Relaxed structures from a DFT study of the 180° domain wall on (11-20) in wurtzite AlP

They can include metastable forms and reference structures, such as a clean host or a free molecule. Learned potentials proposed many of the starting structures, and made any amorphous part.

The unit cell (AlP), relaxed in r2SCAN+rVV10:
{"group": "P6_3mc", "cell": {"a": 3.743, "c": 6.441}, "sites": [["Al", "2b", "1/3", "2/3", 0.0664], ["P", "2b", "1/3", "2/3", 0.4336]]}

The unit cell (AlP), relaxed in LDA:
{"group": "P6_3mc", "cell": {"a": 3.719, "c": 6.404}, "sites": [["Al", "2b", "1/3", "2/3", 0.0665], ["P", "2b", "1/3", "2/3", 0.4335]]}

The unit cell (AlP), relaxed in HSE06:
{"group": "P6_3mc", "cell": {"a": 3.751, "c": 6.441}, "sites": [["Al", "2b", "1/3", "2/3", 0.0661], ["P", "2b", "1/3", "2/3", 0.4339]]}

The unit cell (AlP), relaxed in r2SCAN:
{"group": "P6_3mc", "cell": {"a": 3.75, "c": 6.448}, "sites": [["Al", "2b", "1/3", "2/3", 0.0662], ["P", "2b", "1/3", "2/3", 0.4338]]}

The unit cell (AlP), relaxed in PBEsol:
{"group": "P6_3mc", "cell": {"a": 3.745, "c": 6.444}, "sites": [["Al", "2b", "1/3", "2/3", 0.0665], ["P", "2b", "1/3", "2/3", 0.4335]]}
